Relaxed point defects in HfTh3O8 (P21/c)

Each is one defect in a periodic cell, named by the atoms that it adds and removes. Nearby atoms may have rearranged, and its site needn't be the most stable one. Unless it was free, the lattice is the bulk crystal's, which may come from another functional.

One interstitial Li atom (Hf16LiO128Th48, charge +1), loosely relaxed in r2SCAN:
193
Lattice="-0.528 0 11.1517 -0.264 -11.1012 5.5758 21.9294 0 -0.1403" pbc="T T T"
O 21.702 -0.942 0.677
Th 15.081 -2.786 1.532
Hf 20.536 -2.439 1.594
Th 17.79 0.001 1.692
O 2.534 -0.959 1.856
O -0.048 -3.908 2.148
O 5.206 -4.169 2.397
O 2.398 -3.947 2.536
O 5.223 -1.4 2.458
O 8.023 -4.152 2.575
O 8.024 -1.374 2.562
O 10.831 -4.162 2.71
O 10.831 -1.386 2.714
O 13.635 -4.179 2.862
O 19.223 -1.616 2.901
O 13.633 -1.399 2.853
O 16.436 -4.151 2.97
O 16.433 -1.382 3.024
O 21.667 -1.619 3.34
O 19.136 -4.581 3.555
Th 3.755 -5.592 3.724
Th 3.765 -0.044 3.738
Hf 1.089 -3.121 3.875
Th 6.558 -2.779 3.893
Th 9.364 -5.551 4.035
Th 9.362 -0.001 4.035
Th 12.169 -8.332 4.178
Th 12.16 -2.783 4.178
Hf 20.468 -5.901 4.329
Th 14.974 -5.574 4.321
Th 14.956 -0.019 4.332
Hf 20.442 -0.387 4.426
Th 17.795 -8.389 4.48
Th 17.771 -2.857 4.495
O 2.413 -7.331 4.634
O 2.393 -1.775 4.65
O -0.18 -4.37 4.932
O 5.09 -9.677 5.188
O 5.104 -6.893 5.241
O 5.074 -4.127 5.188
O 5.094 -1.345 5.244
O 2.323 -9.875 5.296
O 2.274 -4.331 5.32
O 7.9 -9.71 5.363
O 7.899 -6.935 5.351
O 7.895 -4.157 5.361
O 7.893 -1.384 5.351
O 10.707 -9.712 5.5
O 10.708 -6.936 5.501
O 10.7 -4.162 5.501
O 10.701 -1.385 5.501
O 13.519 -9.71 5.65
O 13.518 -6.939 5.641
O 13.506 -4.161 5.648
O 13.504 -1.387 5.642
O 19.144 -6.737 5.67
O 19.099 -1.206 5.706
O 16.326 -9.747 5.759
O 16.341 -6.972 5.812
O 16.301 -4.2 5.759
O 16.317 -1.413 5.812
O 21.605 -6.67 6.045
O 21.56 -1.137 6.144
O 19.12 -9.34 6.35
O 18.993 -3.75 6.367
Th 3.642 -8.232 6.507
Th 3.627 -2.698 6.518
Hf 1.052 -10.692 6.632
Th 6.424 -11.073 6.68
Th 6.433 -5.519 6.68
Hf 0.97 -5.15 6.655
Th 9.234 -8.314 6.823
Th 9.23 -2.762 6.822
Th 12.035 -11.098 6.967
Th 12.036 -5.547 6.966
Th 14.84 -8.31 7.108
Hf 20.337 -7.853 7.118
Th 14.834 -2.769 7.11
Li 20.305 -10.546 7.236
Hf 20.302 -2.42 7.175
Th 17.637 -5.485 7.276
O 2.285 -6.49 7.42
O 2.275 -0.955 7.441
O -0.294 -9.428 7.682
O -0.311 -3.926 7.737
O 4.939 -9.717 7.976
O 4.971 -6.946 8.031
O 4.944 -4.169 7.975
O 4.967 -1.4 8.032
O 2.136 -9.497 8.099
O 7.766 -6.924 8.138
O 2.148 -3.94 8.111
O 7.763 -1.374 8.141
O 7.761 -9.702 8.15
O 7.763 -4.149 8.151
O 10.571 -9.711 8.287
O 10.576 -6.937 8.292
O 10.568 -4.16 8.285
O 10.57 -1.386 8.29
O 13.382 -9.722 8.438
O 13.385 -6.947 8.425
O 13.375 -4.173 8.44
O 13.375 -1.393 8.425
O 18.999 -7.114 8.457
O 16.172 -4.144 8.544
O 18.981 -1.575 8.484
O 16.186 -9.703 8.553
O 16.204 -6.933 8.602
O 16.188 -1.368 8.599
O 21.458 -7.138 8.844
O 21.417 -1.638 8.941
O 18.983 -10.168 9.008
O 18.867 -4.566 9.145
Th 3.495 -5.595 9.302
Th 3.498 -0.046 9.3
Hf 0.831 -8.674 9.448
Th 6.298 -8.33 9.468
Hf 0.83 -3.142 9.453
Th 6.294 -2.781 9.467
Th 9.099 -5.552 9.609
Th 9.1 0.001 9.611
Th 11.905 -8.332 9.753
Th 11.898 -2.781 9.752
Hf 20.191 -5.895 9.925
Th 14.711 -5.573 9.896
Hf 20.167 -0.336 9.931
Th 14.696 -0.017 9.885
Th 17.535 -8.395 10.045
Th 17.506 -2.842 10.054
O 2.143 -7.346 10.209
O 2.104 -1.775 10.251
O -0.431 -9.958 10.494
O -0.45 -4.372 10.529
O 4.812 -9.682 10.764
O 4.834 -6.899 10.817
O 4.807 -4.13 10.764
O 4.824 -1.352 10.819
O 2.013 -9.89 10.892
O 7.631 -9.708 10.938
O 7.633 -6.936 10.927
O 2.005 -4.351 10.898
O 7.628 -4.159 10.937
O 7.627 -1.385 10.928
O 10.439 -9.712 11.074
O 10.442 -6.937 11.077
O 10.434 -4.164 11.075
O 10.434 -1.385 11.078
O 13.249 -9.713 11.227
O 13.253 -6.939 11.215
O 18.866 -6.745 11.238
O 13.237 -4.167 11.225
O 13.237 -1.389 11.213
O 16.057 -9.744 11.326
O 16.034 -4.201 11.332
O 18.826 -1.179 11.265
O 16.081 -6.98 11.378
O 16.032 -1.422 11.389
O 21.318 -6.696 11.637
O 18.767 -9.323 11.869
O 18.717 -3.753 11.927
Th 3.364 -8.248 12.091
Th 3.364 -2.71 12.094
Hf 0.703 -10.718 12.232
Hf 0.691 -5.17 12.237
Th 6.167 -11.075 12.257
Th 6.163 -5.527 12.255
Th 8.969 -8.317 12.398
Th 8.965 -2.766 12.4
Th 11.764 -11.094 12.543
Th 11.767 -5.553 12.542
Th 14.583 -8.316 12.682
Hf 20.057 -7.958 12.69
Th 17.376 -11.046 12.846
Th 17.377 -5.504 12.843
O 2.014 -6.503 13
O -0.563 -9.461 13.279
O 4.681 -9.721 13.551
O 4.703 -6.95 13.608
O 7.5 -9.701 13.726
O 1.886 -9.498 13.673
O 7.503 -6.924 13.713
O 10.307 -9.709 13.864
O 10.309 -6.939 13.867
O 13.116 -9.723 14.012
O 18.736 -7.149 14.029
O 13.121 -6.948 14.002
O 15.918 -9.687 14.125
O 15.942 -6.93 14.179
O 21.193 -7.144 14.411
O 18.617 -10.112 14.694
Hf 0.571 -8.664 14.995
Th 6.036 -8.33 15.042
O -0.661 -9.95 16.047

One interstitial Li atom (Hf16LiO128Th48, charge -1), loosely relaxed in r2SCAN:
193
Lattice="-0.528 0 11.1517 -0.264 -11.1012 5.5758 21.9294 0 -0.1403" pbc="T T T"
O 21.847 -1.02 0.514
Th 15.104 -2.767 1.565
Hf 20.542 -2.265 1.664
O 2.58 -0.957 1.811
Th 17.902 -0.008 1.802
O -0.027 -3.917 2.115
O 5.229 -4.187 2.385
O 5.239 -1.419 2.442
O 2.448 -3.972 2.491
O 8.031 -4.165 2.571
O 8.027 -1.383 2.56
O 10.826 -4.165 2.72
O 10.821 -1.391 2.722
O 13.624 -4.177 2.883
O 13.602 -1.396 2.871
O 16.409 -4.156 3.002
O 19.044 -1.847 2.994
O 16.365 -1.374 3.061
O 21.672 -1.776 3.401
O 19.091 -4.648 3.623
Th 3.754 -5.61 3.697
Th 3.755 -0.072 3.716
Hf 1.087 -3.2 3.845
Th 6.561 -2.791 3.881
Th 9.368 -5.559 4.039
Th 9.363 -0.006 4.036
Th 12.18 -8.336 4.194
Th 12.167 -2.785 4.195
Hf 20.399 -0.37 4.225
Hf 20.451 -5.935 4.341
Th 14.983 -5.578 4.345
Th 14.955 -0.011 4.346
Th 17.795 -8.408 4.509
O 2.424 -7.347 4.621
Th 17.764 -2.851 4.55
O 2.437 -1.833 4.591
O -0.163 -4.436 4.92
O 2.345 -9.893 5.25
O 5.1 -9.692 5.175
O 5.112 -6.906 5.228
O 5.087 -4.142 5.173
O 5.108 -1.361 5.23
O 7.9 -6.946 5.346
O 2.296 -4.378 5.31
O 7.897 -1.395 5.35
O 7.902 -9.718 5.359
O 7.898 -4.166 5.359
O 10.702 -9.715 5.507
O 10.704 -6.94 5.51
O 10.694 -4.169 5.51
O 10.695 -1.386 5.512
O 13.514 -9.712 5.668
O 13.506 -6.94 5.655
O 19.139 -6.746 5.703
O 13.494 -4.159 5.67
O 13.486 -1.387 5.665
O 19.119 -1.212 5.715
O 16.336 -9.747 5.79
O 16.336 -6.973 5.834
O 16.266 -4.214 5.82
O 16.288 -1.398 5.851
O 21.613 -6.701 6.039
O 21.6 -1.175 6.054
O 19.101 -9.306 6.407
O 19.005 -3.783 6.393
Th 3.642 -8.248 6.491
Th 3.617 -2.713 6.487
Hf 1.064 -10.706 6.576
Hf 0.965 -5.181 6.636
Th 6.425 -11.088 6.67
Th 6.432 -5.531 6.673
Th 9.232 -8.32 6.827
Th 9.235 -2.771 6.826
Li 20.373 -10.597 6.941
Th 12.038 -11.098 6.981
Th 12.046 -5.549 6.98
Th 14.851 -8.319 7.127
Hf 20.334 -7.854 7.132
Th 14.844 -2.759 7.146
Hf 20.326 -2.401 7.104
Th 17.639 -5.481 7.311
O 2.292 -6.521 7.416
O 2.296 -0.953 7.38
O -0.262 -9.41 7.604
O -0.296 -3.948 7.699
O 4.95 -9.733 7.963
O 4.976 -6.963 8.018
O 4.953 -4.185 7.963
O 4.976 -1.421 8.012
O 7.759 -9.711 8.147
O 2.161 -9.512 8.07
O 7.765 -6.932 8.137
O 7.766 -4.158 8.148
O 2.161 -3.962 8.088
O 7.767 -1.381 8.137
O 10.555 -9.712 8.294
O 10.567 -6.939 8.297
O 10.568 -4.161 8.295
O 10.569 -1.39 8.299
O 13.372 -6.942 8.445
O 13.342 -9.719 8.454
O 18.999 -7.122 8.492
O 13.366 -4.168 8.46
O 19.017 -1.594 8.464
O 13.375 -1.388 8.453
O 16.104 -9.683 8.576
O 16.18 -6.909 8.618
O 16.169 -4.129 8.585
O 16.2 -1.362 8.63
O 21.466 -7.151 8.84
O 21.478 -1.638 8.826
O 18.854 -4.585 9.182
O 18.661 -10.166 9.285
Th 3.491 -5.612 9.288
Th 3.491 -0.065 9.263
Hf 0.828 -8.696 9.401
Hf 0.827 -3.16 9.414
Th 6.292 -8.344 9.46
Th 6.293 -2.793 9.458
Th 9.102 -5.556 9.611
Th 9.103 -0.006 9.614
Th 11.906 -8.328 9.766
Th 11.909 -2.779 9.772
Hf 20.183 -5.916 9.934
Th 14.716 -5.559 9.924
Hf 20.212 -0.374 9.859
Th 14.737 -0.018 9.928
Th 17.484 -8.377 10.09
Th 17.544 -2.828 10.115
O 2.154 -7.373 10.187
O 2.143 -1.806 10.195
O -0.461 -9.954 10.415
O -0.432 -4.399 10.483
O 4.818 -4.148 10.75
O 1.997 -9.92 10.845
O 4.81 -9.697 10.751
O 4.836 -6.914 10.805
O 4.838 -1.362 10.799
O 7.627 -9.716 10.935
O 7.633 -6.948 10.924
O 2.017 -4.369 10.873
O 7.631 -4.169 10.935
O 7.633 -1.396 10.922
O 10.429 -9.716 11.082
O 10.432 -6.936 11.085
O 10.43 -4.166 11.083
O 10.434 -1.387 11.085
O 13.223 -9.702 11.249
O 13.237 -6.935 11.235
O 13.228 -4.16 11.245
O 13.24 -1.386 11.235
O 18.891 -1.122 11.234
O 18.863 -6.722 11.275
O 16.012 -9.733 11.366
O 16.044 -6.947 11.417
O 16.026 -4.186 11.36
O 16.054 -1.422 11.422
O 21.322 -6.708 11.624
O 18.695 -9.262 11.975
O 18.702 -3.699 11.967
Th 3.343 -8.27 12.07
Th 3.361 -2.727 12.07
Th 6.162 -11.086 12.246
Hf 0.66 -10.75 12.164
Th 6.162 -5.541 12.245
Hf 0.672 -5.168 12.215
Th 8.973 -8.325 12.4
Th 8.968 -2.77 12.403
Th 11.775 -11.094 12.56
Th 11.775 -5.549 12.557
Th 14.59 -8.31 12.715
Hf 20.046 -7.948 12.701
Th 17.399 -11.049 12.841
Th 17.402 -5.457 12.876
O 2.005 -6.53 12.987
O -0.565 -9.472 13.232
O 4.687 -9.737 13.538
O 1.888 -9.514 13.635
O 4.704 -6.971 13.59
O 7.503 -9.712 13.722
O 7.503 -6.934 13.71
O 10.305 -9.712 13.874
O 10.306 -6.945 13.875
O 13.116 -9.723 14.036
O 13.109 -6.946 14.021
O 18.74 -7.157 14.061
O 15.921 -9.691 14.151
O 15.935 -6.934 14.208
O 21.2 -7.16 14.399
O 18.623 -10.127 14.713
Hf 0.578 -8.671 14.952
Th 6.033 -8.345 15.032
O -0.648 -9.944 15.996

One interstitial Li atom (Hf16LiO128Th48, atomic moments summing to 0.7 μB), loosely relaxed in r2SCAN:
193
Lattice="-0.528 0 11.1517 -0.264 -11.1012 5.5758 21.9294 0 -0.1403" pbc="T T T"
O 21.834 -1.128 0.532
Th 6.707 -0.001 1.089
Th 12.308 0 1.391
Th 15.107 -2.765 1.545
Hf 20.59 -2.397 1.578
O 2.559 -0.947 1.83
O -0.045 -3.927 2.161
O 5.218 -4.186 2.384
O 5.24 -1.42 2.44
O 2.409 -3.961 2.528
O 8.031 -4.166 2.565
O 8.04 -1.39 2.553
O 10.837 -4.166 2.71
O 10.839 -1.394 2.712
O 13.64 -4.174 2.868
O 19.257 -1.589 2.915
O 13.643 -1.395 2.859
O 16.437 -4.139 2.985
O 16.457 -1.372 3.041
O 21.707 -1.622 3.305
O 19.124 -4.593 3.601
Th 3.772 -5.616 3.712
Th 3.748 -0.062 3.701
Hf 1.089 -3.139 3.861
Th 6.561 -2.794 3.877
Th 9.37 -5.56 4.031
Th 9.367 -0.008 4.029
Th 12.175 -8.335 4.182
Th 12.173 -2.785 4.181
Th 14.976 -5.569 4.332
Th 14.978 -0.017 4.331
Hf 20.443 -5.92 4.376
Hf 20.441 -0.381 4.371
Th 17.771 -8.392 4.494
Th 17.777 -2.838 4.503
O 2.523 -7.388 4.579
O 2.415 -1.805 4.62
O -0.188 -4.381 4.949
O 2.415 -10.081 5.235
O 5.14 -9.707 5.167
O 5.143 -6.921 5.227
O 5.084 -4.147 5.178
O 5.103 -1.364 5.222
O 7.917 -6.95 5.343
O 2.274 -4.347 5.312
O 7.903 -1.4 5.339
O 7.921 -9.727 5.351
O 7.898 -4.172 5.355
O 10.711 -9.721 5.499
O 10.712 -6.941 5.501
O 10.703 -4.167 5.498
O 10.706 -1.39 5.5
O 13.513 -6.938 5.647
O 13.508 -1.385 5.646
O 13.51 -9.711 5.658
O 19.119 -6.738 5.716
O 13.506 -4.159 5.657
O 19.113 -1.184 5.7
O 16.302 -9.743 5.77
O 16.327 -6.957 5.827
O 16.297 -4.187 5.771
O 16.322 -1.409 5.828
O 21.569 -1.159 6.093
O 21.549 -6.657 6.155
O 18.971 -9.293 6.389
Th 3.677 -8.329 6.447
O 18.984 -3.739 6.38
Th 3.637 -2.713 6.493
Hf 0.997 -10.673 6.584
Th 6.429 -5.543 6.669
Hf 0.938 -5.084 6.661
Th 9.238 -8.327 6.816
Li 0.894 -7.805 6.777
Th 9.234 -2.775 6.819
Th 12.039 -5.55 6.969
Th 14.847 -8.313 7.121
Th 14.841 -2.759 7.121
Hf 20.2 -7.933 7.198
Hf 20.302 -2.398 7.156
Th 17.638 -11.051 7.293
Th 17.623 -5.469 7.299
O 2.168 -6.553 7.388
O 2.275 -0.996 7.408
O -0.266 -9.324 7.648
O -0.335 -3.915 7.747
O 4.958 -9.748 7.951
O 4.938 -6.979 8.007
O 4.935 -4.202 7.964
O 4.993 -1.437 7.996
O 7.769 -9.717 8.139
O 2.137 -9.486 8.116
O 7.755 -6.941 8.13
O 7.764 -4.168 8.141
O 2.132 -3.976 8.098
O 7.773 -1.389 8.13
O 10.574 -9.718 8.286
O 10.568 -6.945 8.289
O 10.568 -4.167 8.286
O 10.576 -1.396 8.287
O 13.377 -9.723 8.445
O 13.372 -6.945 8.434
O 13.372 -4.172 8.445
O 13.376 -1.393 8.433
O 18.935 -7.115 8.53
O 18.983 -1.587 8.484
O 16.176 -9.69 8.564
O 16.176 -6.917 8.616
O 16.163 -4.132 8.563
O 16.189 -1.366 8.617
O 21.402 -7.175 8.925
O 21.437 -1.643 8.881
O 18.883 -10.121 9.152
O 18.854 -4.572 9.171
Th 3.48 -5.631 9.291
Th 3.507 -0.082 9.265
Hf 0.811 -8.696 9.483
Th 6.29 -8.351 9.454
Hf 0.818 -3.153 9.453
Th 6.297 -2.807 9.455
Th 9.1 -5.563 9.604
Th 9.111 -0.013 9.603
Th 11.907 -8.334 9.755
Th 11.907 -2.784 9.756
Th 14.71 -5.568 9.909
Hf 20.18 -0.396 9.942
Th 14.71 -0.018 9.91
Hf 20.17 -5.9 9.977
Th 17.51 -8.39 10.094
Th 17.514 -2.836 10.087
O 2.129 -7.356 10.224
O 2.165 -1.85 10.193
O -0.447 -9.965 10.505
O -0.449 -4.387 10.536
O 4.811 -9.697 10.745
O 4.805 -4.162 10.742
O 4.828 -6.919 10.798
O 4.853 -1.382 10.802
O 2.005 -9.918 10.894
O 7.633 -9.719 10.924
O 7.63 -6.953 10.915
O 2.008 -4.382 10.889
O 7.631 -4.175 10.929
O 7.643 -1.406 10.916
O 10.44 -9.72 11.072
O 10.439 -6.941 11.075
O 10.438 -4.173 11.073
O 10.444 -1.393 11.078
O 13.243 -9.71 11.232
O 13.244 -6.939 11.221
O 13.242 -4.161 11.234
O 13.245 -1.391 11.221
O 18.858 -6.74 11.298
O 18.847 -1.196 11.287
O 16.036 -9.744 11.353
O 16.06 -6.961 11.405
O 16.041 -4.194 11.351
O 16.055 -1.411 11.406
O 21.307 -6.694 11.696
O 18.728 -9.288 11.967
O 18.736 -3.747 11.958
Th 3.358 -8.277 12.095
Th 3.354 -2.71 12.077
Th 6.172 -11.092 12.234
Hf 0.695 -10.735 12.239
Th 6.161 -5.541 12.24
Hf 0.697 -5.179 12.243
Th 8.975 -8.327 12.39
Th 8.974 -2.781 12.392
Th 11.774 -11.098 12.547
Th 11.776 -5.552 12.547
Th 14.578 -8.312 12.697
Hf 20.066 -7.965 12.756
Th 17.383 -11.039 12.872
Th 17.391 -5.49 12.868
O 2.03 -6.511 12.992
O -0.564 -9.48 13.295
O 4.708 -9.737 13.53
O 4.719 -6.968 13.59
O 7.516 -9.718 13.712
O 1.898 -9.537 13.656
O 7.513 -6.936 13.702
O 10.312 -9.715 13.861
O 10.312 -6.945 13.863
O 13.114 -9.723 14.02
O 13.116 -6.944 14.01
O 15.906 -9.686 14.136
O 18.743 -7.137 14.084
O 15.934 -6.921 14.191
O 21.198 -7.184 14.502
O 18.592 -10.139 14.757
Th 6.056 -8.346 15.025
Hf 0.595 -8.712 15.059
O -0.663 -10.046 16.006
